Relaxed structures from a DFT study of interstitial Co at the Frank partial of interstitial type in Si (Fd-3m)

They can include metastable forms and reference structures, such as a clean host or a free molecule. Learned potentials proposed many of the starting structures, and made any amorphous part.

The defect in the dipole's cell (CoSi624, charge +3), relaxed in r2SCAN:
625
Lattice="20.0514 -20.3168 -0.0005 20.2121 20.3168 -0.0013 0 0 15.3992" pbc="T T T"
Si 25.363 -12.393 0.024
Si 18.657 -9.751 0.021
Si 14.126 -9.155 0.009
Si 20.906 -9.005 0.039
Si 14.144 -6.765 0.045
Si 25.572 6.788 0.033
Si 18.806 9.013 0.035
Si 25.588 9.181 -0.001
Si 21.055 9.764 0.014
Si 14.342 12.385 0.021
Si 25.376 -10.048 0.055
Si 27.665 -9.529 0.093
Si 27.647 -7.145 0.103
Si 20.933 -6.653 0.073
Si 29.912 -6.581 0.107
Si 23.214 -5.968 0.088
Si 16.379 -5.895 0.066
Si 29.989 -4.172 0.124
Si 23.262 -3.592 0.118
Si 16.393 -3.516 0.114
Si 25.557 -2.892 0.131
Si 11.809 -2.813 0.121
Si 18.673 -2.738 0.119
Co 29.659 -1.481 0.127
Si 21.052 2.748 0.114
Si 27.96 2.843 0.094
Si 23.33 3.529 0.1
Si 16.463 3.598 0.132
Si 23.34 5.91 0.056
Si 16.504 5.973 0.094
Si 9.779 6.554 0.128
Si 18.783 6.662 0.071
Si 12.049 7.13 0.113
Si 12.042 9.514 0.093
Si 14.33 10.041 0.055
Si 25.595 -0.476 0.205
Si 18.726 -0.367 0.18
Si 21.004 0.376 0.171
Si 14.175 2.89 0.163
Si 9.764 4.154 0.178
Si 14.186 0.471 0.274
Si 11.923 -0.298 0.426
Si 27.901 0.315 0.355
Si 8.298 -1.342 1.474
Si 6.009 -1.137 1.601
Si 31.52 1.508 1.63
Si 33.666 -1.123 1.702
Si 5.957 1.127 1.667
Si 33.768 1.146 1.677
Si 3.846 1.958 1.746
Si 37.804 1.983 1.746
Si 22.074 18.347 1.738
Si 19.74 -19.147 1.762
Si 6.388 -4.766 1.842
Si 8.507 -3.637 1.842
Si 35.793 -1.952 1.751
Si 22.134 16.005 1.837
Si 19.921 19.156 1.758
Si 24.119 -16.057 1.88
Si 17.564 -15.991 1.85
Si 19.76 -15.199 1.866
Si 13.106 -13.16 1.883
Si 26.445 -13.25 1.948
Si 19.759 -12.866 1.905
Si 15.286 -12.206 1.899
Si 21.995 -12.139 1.924
Si 15.288 -9.854 1.932
Si 10.815 -9.565 1.898
Si 17.515 -9.006 1.95
Si 10.864 -7.186 1.892
Si 33.362 -4.761 1.924
Si 35.648 -4.259 1.878
Si 31.229 3.779 1.881
Si 6.367 4.739 1.907
Si 33.35 4.841 1.863
Si 28.844 7.226 1.892
Si 22.202 9.026 1.941
Si 28.893 9.605 1.894
Si 24.429 9.886 1.921
Si 17.712 12.145 1.92
Si 24.436 12.244 1.886
Si 19.947 12.877 1.897
Si 26.616 13.224 1.868
Si 19.941 15.208 1.857
Si 28.744 -10.444 2.023
Si 22.018 -9.802 1.961
Si 24.295 -9.178 1.981
Si 31.003 -7.5 2.022
Si 24.318 -6.812 2.011
Si 17.532 -6.646 1.987
Si 26.6 -6.195 2.03
Si 12.987 -6.027 1.973
Si 19.794 -5.876 2.001
Si 26.655 -3.783 2.045
Si 12.977 -3.593 2.036
Si 19.83 -3.513 2.037
Si 22.122 -2.786 2.047
Si 15.239 -2.736 2.046
Si 24.499 2.748 2.022
Si 19.897 3.525 2.035
Si 26.76 3.605 2.008
Si 19.926 5.888 1.998
Si 26.734 6.048 1.957
Si 13.114 6.199 2.041
Si 22.188 6.664 1.977
Si 15.397 6.817 2.015
Si 8.702 7.49 2.038
Si 15.417 9.18 1.982
Si 17.693 9.809 1.957
Si 10.963 10.434 2.019
Si 13.261 13.232 1.951
Si 28.943 -3.146 2.053
Si 22.17 -0.412 2.085
Si 17.585 0.419 2.112
Si 24.454 0.35 2.118
Si 17.608 2.794 2.058
Si 10.797 3.149 2.137
Si 13.079 3.793 2.078
Si 15.317 -0.342 2.171
Si 28.971 -0.711 2.326
Si 10.881 0.713 2.426
Si 8.825 -0.074 3.339
Si 30.917 0.135 3.399
Si 5.028 -1.924 3.548
Si 7.153 1.592 3.588
Si 34.708 1.953 3.62
Si 20.755 -18.34 3.693
Si 32.553 -1.566 3.667
Si 2.869 -1.159 3.654
Si 36.817 -1.146 3.674
Si 2.842 1.157 3.673
Si 36.846 1.169 3.687
Si 18.909 18.348 3.688
Si 20.832 -15.997 3.787
Si 23.052 -15.259 3.807
Si 16.483 -15.217 3.785
Si 16.443 -12.895 3.821
Si 23.082 -12.943 3.846
Si 18.655 -12.091 3.835
Si 11.964 -10.215 3.826
Si 9.714 -6.536 3.807
Si 5.185 -4.215 3.757
Si 9.735 -4.145 3.791
Si 32.274 -3.864 3.823
Si 7.444 3.88 3.828
Si 29.969 4.206 3.813
Si 34.529 4.245 3.778
Si 29.991 6.591 3.815
Si 32.132 7.739 3.809
Si 25.588 9.179 3.847
Si 27.744 10.256 3.819
Si 21.057 12.106 3.825
Si 27.791 12.622 3.798
Si 16.623 12.946 3.843
Si 23.269 12.918 3.807
Si 23.229 15.241 3.768
Si 16.656 15.262 3.808
Si 18.871 16.005 3.781
Si 25.364 -12.39 3.873
Si 25.379 -10.044 3.905
Si 18.659 -9.75 3.872
Si 27.667 -9.519 3.942
Si 14.126 -9.155 3.86
Si 20.907 -9.004 3.888
Si 14.144 -6.765 3.895
Si 20.932 -6.653 3.923
Si 23.212 -5.968 3.938
Si 16.38 -5.894 3.916
Si 27.924 2.82 3.939
Si 23.335 3.526 3.943
Si 23.341 5.907 3.903
Si 16.504 5.972 3.943
Si 18.784 6.662 3.92
Si 25.573 6.785 3.879
Si 18.807 9.013 3.884
Si 12.042 9.515 3.942
Si 21.055 9.765 3.863
Si 14.331 10.038 3.907
Si 14.343 12.382 3.876
Si 27.663 -7.133 3.951
Si 29.929 -6.55 3.953
Si 29.964 -4.144 3.974
Si 23.265 -3.593 3.967
Si 16.395 -3.515 3.963
Si 25.554 -2.887 3.982
Si 11.809 -2.814 3.971
Si 18.676 -2.737 3.966
Si 18.736 -0.367 4.022
Si 21.02 0.375 4.009
Si 21.056 2.747 3.959
Si 14.174 2.889 4.011
Si 16.463 3.598 3.98
Si 9.763 4.154 4.028
Si 9.778 6.554 3.978
Si 12.048 7.131 3.962
Si 25.56 -0.468 4.076
Si 14.185 0.47 4.122
Si 27.836 0.276 4.175
Si 11.923 -0.299 4.275
Si 8.291 -1.342 5.325
Si 31.422 1.39 5.376
Si 6.001 -1.137 5.455
Si 5.948 1.127 5.521
Si 33.702 1.162 5.51
Si 19.761 -19.148 5.628
Si 35.856 -1.951 5.62
Si 33.757 -1.1 5.587
Si 3.835 1.957 5.603
Si 37.833 1.984 5.622
Si 22.075 18.347 5.59
Si 19.923 19.157 5.613
Si 24.117 -16.057 5.73
Si 17.57 -15.99 5.705
Si 19.764 -15.198 5.719
Si 13.094 -13.189 5.73
Si 15.276 -12.22 5.748
Si 10.814 -9.565 5.748
Si 10.864 -7.186 5.742
Si 6.387 -4.765 5.692
Si 33.341 -4.737 5.749
Si 35.637 -4.253 5.726
Si 8.506 -3.637 5.692
Si 31.205 3.686 5.705
Si 33.323 4.803 5.707
Si 28.839 7.231 5.745
Si 28.891 9.608 5.746
Si 24.435 12.244 5.736
Si 19.947 12.877 5.748
Si 26.615 13.225 5.718
Si 19.943 15.209 5.71
Si 22.137 16.005 5.689
Si 26.444 -13.249 5.798
Si 19.761 -12.866 5.756
Si 21.995 -12.14 5.775
Si 15.283 -9.864 5.782
Si 22.016 -9.804 5.811
Si 24.293 -9.181 5.831
Si 17.511 -9.011 5.799
Si 17.529 -6.651 5.837
Si 12.987 -6.027 5.823
Si 6.366 4.739 5.756
Si 19.926 5.887 5.846
Si 26.73 6.047 5.806
Si 22.187 6.663 5.824
Si 22.202 9.026 5.79
Si 15.418 9.178 5.833
Si 17.694 9.809 5.807
Si 24.428 9.886 5.769
Si 17.712 12.145 5.77
Si 13.26 13.251 5.794
Si 28.744 -10.442 5.871
Si 31.004 -7.492 5.867
Si 24.315 -6.817 5.86
Si 26.596 -6.202 5.878
Si 19.791 -5.879 5.851
Si 26.638 -3.794 5.902
Si 12.978 -3.593 5.885
Si 19.828 -3.516 5.886
Si 28.917 -3.153 5.94
Si 22.118 -2.788 5.895
Si 15.239 -2.736 5.895
Si 22.15 -0.412 5.943
Si 24.485 2.747 5.876
Si 17.608 2.793 5.905
Si 19.897 3.523 5.881
Si 26.744 3.604 5.854
Si 13.08 3.793 5.928
Si 13.115 6.199 5.89
Si 15.398 6.815 5.866
Si 8.701 7.492 5.887
Si 10.962 10.44 5.866
Si 15.318 -0.342 6.017
Si 17.588 0.418 5.955
Si 24.42 0.351 5.976
Si 10.798 3.149 5.986
Si 28.845 -0.714 6.213
Si 10.884 0.712 6.274
Si 8.829 -0.074 7.186
Si 30.863 0.083 7.206
Si 5.018 -1.924 7.403
Si 7.158 1.592 7.434
Si 32.532 -1.581 7.487
Si 2.855 -1.16 7.515
Si 36.842 -1.143 7.548
Si 2.837 1.155 7.537
Si 36.81 1.172 7.531
Si 34.661 1.95 7.459
Si 20.748 -18.343 7.566
Si 20.831 -15.999 7.64
Si 16.475 -15.223 7.634
Si 5.185 -4.215 7.609
Si 9.735 -4.145 7.64
Si 29.97 4.183 7.643
Si 34.517 4.243 7.626
Si 27.79 12.624 7.648
Si 23.23 15.241 7.62
Si 18.868 16.006 7.63
Si 18.926 18.349 7.554
Si 23.051 -15.26 7.659
Si 16.438 -12.9 7.67
Si 23.08 -12.945 7.697
Si 25.363 -12.393 7.724
Si 18.65 -12.094 7.684
Si 11.963 -10.222 7.674
Si 18.655 -9.753 7.721
Si 14.124 -9.159 7.709
Si 20.904 -9.007 7.738
Si 14.143 -6.768 7.745
Si 9.714 -6.535 7.656
Si 32.258 -3.877 7.666
Si 7.444 3.881 7.677
Si 29.994 6.574 7.656
Si 25.568 6.787 7.726
Si 32.129 7.729 7.655
Si 18.807 9.013 7.735
Si 25.586 9.181 7.696
Si 21.055 9.764 7.713
Si 27.742 10.259 7.669
Si 21.056 12.106 7.677
Si 14.341 12.388 7.718
Si 16.623 12.948 7.692
Si 23.268 12.918 7.658
Si 16.652 15.263 7.652
Si 25.376 -10.048 7.754
Si 27.664 -9.525 7.792
Si 27.658 -7.141 7.8
Si 20.929 -6.656 7.772
Si 29.926 -6.566 7.808
Si 23.208 -5.971 7.787
Si 16.377 -5.897 7.765
Si 29.944 -4.168 7.836
Si 23.254 -3.595 7.818
Si 16.393 -3.517 7.812
Si 25.541 -2.889 7.835
Si 11.81 -2.813 7.82
Si 18.673 -2.739 7.816
Si 21.047 2.747 7.81
Si 27.906 2.833 7.793
Si 23.323 3.529 7.793
Si 16.465 3.596 7.83
Si 23.336 5.91 7.753
Si 16.505 5.971 7.792
Si 9.778 6.554 7.827
Si 18.785 6.661 7.77
Si 12.048 7.131 7.81
Si 12.041 9.516 7.789
Si 14.33 10.043 7.753
Si 25.53 -0.466 7.933
Si 18.723 -0.368 7.874
Si 20.997 0.375 7.859
Si 14.176 2.889 7.861
Si 9.764 4.154 7.877
Si 14.189 0.47 7.971
Si 11.925 -0.298 8.124
Si 27.786 0.311 8.054
Si 8.297 -1.342 9.172
Si 31.373 1.359 9.202
Si 6.008 -1.136 9.3
Si 33.723 -1.108 9.423
Si 5.961 1.127 9.37
Si 33.658 1.154 9.354
Si 19.718 -19.148 9.489
Si 6.388 -4.766 9.542
Si 8.507 -3.637 9.542
Si 35.829 -1.949 9.471
Si 3.851 1.959 9.451
Si 37.773 1.976 9.487
Si 31.192 3.663 9.544
Si 22.134 16.006 9.54
Si 22.06 18.349 9.456
Si 19.903 19.156 9.492
Si 24.119 -16.056 9.58
Si 17.559 -15.997 9.556
Si 19.757 -15.203 9.569
Si 13.088 -13.197 9.579
Si 26.444 -13.25 9.648
Si 19.754 -12.871 9.606
Si 15.27 -12.226 9.597
Si 21.99 -12.144 9.625
Si 15.28 -9.869 9.631
Si 10.813 -9.567 9.595
Si 17.508 -9.015 9.649
Si 10.864 -7.187 9.591
Si 33.341 -4.745 9.587
Si 35.634 -4.255 9.572
Si 6.368 4.739 9.607
Si 33.311 4.792 9.556
Si 28.84 7.224 9.585
Si 22.202 9.025 9.641
Si 28.891 9.604 9.592
Si 24.429 9.884 9.62
Si 17.71 12.146 9.621
Si 24.436 12.243 9.586
Si 19.945 12.878 9.599
Si 13.259 13.244 9.641
Si 26.615 13.225 9.568
Si 19.941 15.21 9.559
Si 28.743 -10.446 9.72
Si 22.012 -9.808 9.66
Si 24.288 -9.186 9.681
Si 31.005 -7.506 9.717
Si 24.309 -6.823 9.709
Si 17.526 -6.654 9.687
Si 26.59 -6.212 9.728
Si 12.986 -6.028 9.672
Si 19.787 -5.882 9.7
Si 12.977 -3.594 9.735
Si 19.822 -3.519 9.737
Si 22.11 -2.791 9.747
Si 15.239 -2.737 9.745
Si 24.471 2.75 9.726
Si 19.896 3.524 9.735
Si 26.725 3.619 9.699
Si 19.926 5.887 9.698
Si 26.723 6.056 9.656
Si 13.115 6.199 9.739
Si 22.187 6.663 9.677
Si 15.398 6.816 9.714
Si 8.702 7.489 9.737
Si 15.418 9.178 9.679
Si 17.694 9.81 9.657
Si 10.964 10.43 9.717
Si 26.626 -3.806 9.75
Si 28.905 -3.17 9.796
Si 22.123 -0.414 9.794
Si 17.585 0.418 9.81
Si 24.381 0.352 9.819
Si 17.608 2.793 9.758
Si 10.798 3.149 9.836
Si 13.08 3.793 9.777
Si 15.317 -0.342 9.87
Si 28.807 -0.726 10.044
Si 10.886 0.712 10.123
Si 8.832 -0.076 11.035
Si 30.815 0.056 11.048
Si 5.032 -1.926 11.249
Si 32.501 -1.59 11.335
Si 7.163 1.592 11.286
Si 34.56 1.923 11.347
Si 20.758 -18.341 11.398
Si 2.874 -1.16 11.359
Si 36.758 -1.151 11.432
Si 2.845 1.155 11.377
Si 36.737 1.166 11.404
Si 18.866 18.353 11.423
Si 20.832 -15.998 11.488
Si 23.051 -15.26 11.508
Si 16.465 -15.231 11.483
Si 16.43 -12.907 11.519
Si 23.08 -12.945 11.546
Si 18.644 -12.099 11.534
Si 11.962 -10.22 11.522
Si 9.714 -6.537 11.505
Si 5.185 -4.216 11.458
Si 9.736 -4.145 11.489
Si 32.266 -3.891 11.508
Si 7.446 3.881 11.528
Si 29.966 4.187 11.482
Si 34.506 4.226 11.474
Si 29.992 6.579 11.502
Si 32.127 7.733 11.502
Si 25.587 9.181 11.549
Si 27.744 10.255 11.517
Si 21.057 12.105 11.525
Si 27.791 12.621 11.496
Si 16.62 12.949 11.544
Si 23.269 12.917 11.507
Si 23.229 15.239 11.468
Si 16.652 15.265 11.498
Si 18.865 16.007 11.48
Si 25.362 -12.394 11.573
Si 25.375 -10.05 11.604
Si 18.651 -9.758 11.571
Si 27.663 -9.529 11.641
Si 14.124 -9.158 11.558
Si 20.9 -9.011 11.588
Si 27.658 -7.147 11.648
Si 14.143 -6.768 11.594
Si 20.925 -6.66 11.622
Si 23.203 -5.977 11.636
Si 16.377 -5.896 11.616
Si 27.888 2.855 11.636
Si 23.338 5.91 11.606
Si 16.504 5.972 11.643
Si 18.784 6.661 11.62
Si 25.57 6.787 11.583
Si 18.806 9.012 11.584
Si 12.042 9.513 11.641
Si 21.055 9.764 11.563
Si 14.331 10.038 11.602
Si 14.341 12.382 11.565
Si 29.926 -6.58 11.653
Si 29.959 -4.188 11.677
Si 23.248 -3.603 11.67
Si 16.392 -3.517 11.663
Si 25.537 -2.906 11.687
Si 11.809 -2.813 11.67
Si 18.672 -2.739 11.668
Si 18.724 -0.368 11.729
Si 21 0.376 11.721
Si 21.05 2.748 11.665
Si 14.175 2.89 11.711
Si 23.328 3.529 11.652
Si 16.463 3.598 11.681
Si 9.765 4.154 11.727
Si 9.779 6.553 11.677
Si 12.049 7.13 11.661
Si 25.472 -0.487 11.771
Si 27.702 0.329 11.825
Si 14.187 0.471 11.823
Si 11.925 -0.298 11.974
Si 8.3 -1.343 13.023
Si 31.198 1.351 13.072
Si 6.012 -1.137 13.151
Si 5.959 1.127 13.218
Si 19.741 -19.15 13.317
Si 33.531 1.132 13.26
Si 3.848 1.958 13.297
Si 37.804 1.98 13.302
Si 22.075 18.345 13.291
Si 19.924 19.155 13.317
Si 24.119 -16.057 13.429
Si 17.562 -15.994 13.401
Si 19.759 -15.2 13.416
Si 13.083 -13.19 13.428
Si 15.269 -12.224 13.446
Si 10.814 -9.565 13.445
Si 10.864 -7.186 13.441
Si 6.388 -4.767 13.391
Si 33.362 -4.765 13.422
Si 35.641 -4.254 13.421
Si 8.508 -3.638 13.392
Si 35.701 -1.938 13.359
Si 33.539 -1.135 13.36
Si 31.187 3.68 13.39
Si 33.313 4.8 13.398
Si 28.846 7.225 13.438
Si 28.893 9.604 13.442
Si 24.436 12.244 13.436
Si 19.946 12.876 13.447
Si 26.616 13.223 13.417
Si 19.94 15.208 13.407
Si 22.134 16.003 13.387
Si 26.444 -13.25 13.498
Si 19.756 -12.869 13.454
Si 21.992 -12.142 13.474
Si 15.28 -9.866 13.48
Si 22.014 -9.806 13.51
Si 24.291 -9.184 13.53
Si 17.508 -9.014 13.499
Si 17.527 -6.652 13.537
Si 12.986 -6.027 13.522
Si 6.368 4.739 13.456
Si 19.925 5.888 13.548
Si 26.732 6.052 13.512
Si 22.187 6.664 13.528
Si 22.202 9.026 13.491
Si 15.417 9.18 13.531
Si 17.694 9.809 13.506
Si 24.428 9.886 13.471
Si 17.712 12.144 13.468
Si 13.257 13.229 13.491
Si 28.743 -10.447 13.57
Si 31.001 -7.507 13.571
Si 24.31 -6.82 13.558
Si 26.594 -6.215 13.575
Si 19.789 -5.88 13.551
Si 26.641 -3.807 13.605
Si 12.977 -3.593 13.585
Si 19.824 -3.517 13.588
Si 28.943 -3.185 13.625
Si 22.113 -2.789 13.598
Si 15.238 -2.736 13.596
Si 24.488 2.749 13.583
Si 17.607 2.794 13.608
Si 19.895 3.525 13.586
Si 26.75 3.61 13.572
Si 13.08 3.793 13.628
Si 13.115 6.199 13.59
Si 15.398 6.817 13.565
Si 8.701 7.488 13.587
Si 10.962 10.428 13.569
Si 28.677 -0.772 13.725
Si 22.14 -0.413 13.653
Si 15.316 -0.342 13.721
Si 17.584 0.419 13.663
Si 24.409 0.353 13.692
Si 10.798 3.15 13.686
Si 10.885 0.713 13.974
Si 8.831 -0.075 14.886
Si 5.031 -1.926 15.097
Si 30.791 0.328 15.122
Si 7.161 1.592 15.135
Si 34.632 1.954 15.131
Si 20.757 -18.34 15.241
Si 2.872 -1.16 15.204
Si 36.805 -1.149 15.232
Si 2.844 1.155 15.223
Si 36.79 1.168 15.21
Si 18.9 18.348 15.24
Si 20.832 -15.998 15.336
Si 16.472 -15.222 15.33
Si 5.185 -4.216 15.307
Si 9.736 -4.146 15.34
Si 32.267 -1.638 15.294
Si 34.511 4.247 15.318
Si 27.791 12.621 15.347
Si 23.229 15.24 15.318
Si 16.652 15.26 15.35
Si 18.866 16.004 15.328
Si 23.052 -15.259 15.357
Si 16.437 -12.898 15.367
Si 23.081 -12.944 15.396
Si 18.65 -12.093 15.382
Si 11.964 -10.214 15.373
Si 9.715 -6.537 15.356
Si 32.308 -3.969 15.37
Si 7.446 3.881 15.378
Si 30.001 4.204 15.353
Si 30 6.59 15.357
Si 32.135 7.74 15.357
Si 27.745 10.255 15.368
Si 21.057 12.105 15.375
Si 16.623 12.945 15.391
Si 23.269 12.917 15.357
